Relaxed structures from a DFT study of N on O's site in amorphous In-Ga oxide (In:Ga = 1:1)

They can include metastable forms and reference structures, such as a clean host or a free molecule. Learned potentials proposed many of the starting structures, and made any amorphous part.

A periodic cell (Ga36In36NO107, charge -1), relaxed in HSE06:
180
Lattice="13.2311 0 0 0 13.2311 0 0 0 13.2311" pbc="T T T"
In 3.056 0.701 0.107
Ga 0.898 3.405 0.07
O 6.704 6.954 0.126
O 3.167 11.748 0.071
In 11.243 1.087 0.313
O 6.794 3.835 0.362
In 4.789 10.543 0.428
O 9.136 4.98 0.469
O 4.293 8.524 0.845
In 11.059 4.298 0.853
O 12.561 5.605 0.915
O 12.768 2.581 1.028
O 1.862 4.565 1.07
O 9.298 11.812 1.08
Ga 0.251 9.14 1.186
O 1.817 7.557 1.271
O 4.658 5.605 1.352
O 6.263 11.496 1.458
O 12.289 13.06 1.503
O 11.868 10.09 1.647
In 5.976 2.399 1.718
Ga 7.886 4.688 1.776
O 1.956 0.75 1.867
O 9.765 1.315 1.894
In 5.698 7.341 1.966
In 7.926 10.32 1.954
Ga 3.387 4.556 2.103
O 1.577 9.957 2.187
O 4.026 2.862 2.306
Ga 3.009 8.772 2.294
In 0.755 6.016 2.395
O 4.157 0.013 2.524
In 2.438 11.861 2.639
Ga 9.309 12.867 2.592
O 7.263 6.182 2.746
O 9.316 9.083 2.713
O 4.011 10.381 2.707
Ga 12.094 11.592 2.696
In 0.112 1.165 2.765
O 10.418 4.066 2.839
O 12.92 7.957 2.759
Ga 11.085 8.687 2.776
Ga 5.87 12.604 2.873
O 6.725 0.983 3.04
N 7.286 3.522 3.151
O 6.656 8.881 3.204
Ga 3.219 1.506 3.292
Ga 10.265 2.334 3.37
O 10.385 6.936 3.391
O 2.471 5.306 3.501
O 7.951 11.933 3.499
O 0.444 12.168 3.527
O 4.037 7.795 3.604
O 10.678 12.296 3.719
O 1.577 2.168 4.014
O 12.846 5.346 4.039
Ga 11.018 5.385 4.045
In 8.463 7.626 3.96
O 11.859 1.761 4.122
O 11.773 9.823 4.212
Ga 6.652 4.939 4.274
In 5.135 9.765 4.367
Ga 0.024 8.616 4.49
Ga 7.394 2.021 4.58
O 5.471 11.929 4.61
O 9.221 1.532 4.654
Ga 3.428 6.346 4.702
O 4.847 5.045 4.753
O 2.636 12.384 4.788
O 4.188 1.565 4.96
O 1.516 7.212 4.955
O 1.174 9.813 5.236
O 7.73 6.114 5.268
In 10.915 0.31 5.441
Ga 1.028 11.642 5.371
In 7.46 12.069 5.534
Ga 4.191 13.004 5.526
Ga 1.401 2.75 5.704
O 10.532 4.757 5.689
Ga 0.183 6.021 5.67
O 9.24 8.756 5.673
O 6.842 3.503 5.773
O 12.287 7.642 5.803
In 10.74 10.216 5.901
O 6.9 0.758 6.039
O 12.623 12.331 6.022
In 4.708 3.352 6.053
O 3.98 9.659 6.086
O 6.777 10.186 6.215
O 0.162 4.006 6.321
O 9.508 11.955 6.399
In 8.575 4.737 6.54
In 2.289 8.531 6.493
O 3.534 6.786 6.564
O 2.712 3.573 6.734
O 1.417 1.353 6.983
In 11.469 3.363 7.004
Ga 8.028 8.976 6.975
O 11.712 1.293 7.169
O 4.46 12.844 7.329
Ga 0.026 0.209 7.394
O 9.449 3.033 7.375
O 1.492 11.563 7.379
O 0.44 6.394 7.483
Ga 12.562 7.956 7.647
In 5.242 9.412 7.635
O 11.901 9.879 7.604
O 6.707 7.981 7.726
O 4.65 2.444 7.995
In 6.102 0.873 8.075
O 1.019 8.9 8.138
Ga 2.811 2.06 8.179
Ga 9.004 11.752 8.244
In 0.927 4.596 8.336
O 8.675 5.768 8.303
Ga 3.891 6.37 8.342
O 8.881 9.867 8.341
Ga 0.175 10.747 8.546
O 7.326 12.372 8.529
O 5.473 5.412 8.605
In 3.094 12.018 8.691
O 12.125 4.194 8.852
O 11.287 7.619 8.932
O 3.813 8.186 8.922
O 7.081 2.622 8.97
Ga 8.907 2.691 9.046
O 13.026 12.576 9.01
O 2.622 5.422 9.234
In 7.117 6.683 9.337
O 4.86 10.646 9.257
O 10.418 11.692 9.333
O 2.593 0.651 9.42
O 1.74 2.964 9.494
In 10.622 9.541 9.534
Ga 5.884 3.891 9.575
O 9.531 1.075 9.684
In 10.18 6.035 9.713
In 11.416 0.108 10.06
In 1.765 8.703 10.087
O 2.027 10.894 10.135
O 5.555 0.404 10.249
O 12.803 9.741 10.159
O 9.618 3.873 10.264
In 6.367 11.762 10.382
O 8.825 7.491 10.492
Ga 4.75 9.184 10.591
Ga 1.35 1.353 10.691
O 12.7 1.631 10.737
O 6.079 7.936 10.656
O 4.809 3.198 10.907
In 11.813 3.563 10.85
O 6.956 4.925 10.891
In 2.736 4.183 10.977
Ga 8.789 0.535 11.298
O 1.333 7.143 11.342
O 11.249 5.563 11.408
O 8.124 12.075 11.445
Ga 5.729 1.681 11.551
O 3.234 9.011 11.588
O 10.568 10.158 11.649
O 0.467 4.357 11.747
O 7.626 1.852 11.815
O 5.639 10.403 11.765
O 3.8 5.672 11.905
Ga 1.872 11.422 11.946
O 1.564 13.226 11.936
In 7.663 8.155 12.041
Ga 12.332 9.79 11.978
O 10.441 13.194 12.005
In 8.496 3.81 12.062
O 2.179 2.445 12.244
In 12.898 6.401 12.244
O 10.595 2.883 12.59
In 5.669 5.318 12.614
Ga 9.297 11.132 12.595
In 2.94 7.308 12.769
O 0.567 10.487 12.807
O 12.477 8.282 13.031
O 5.048 1.339 13.219
O 8.201 9.714 13.158
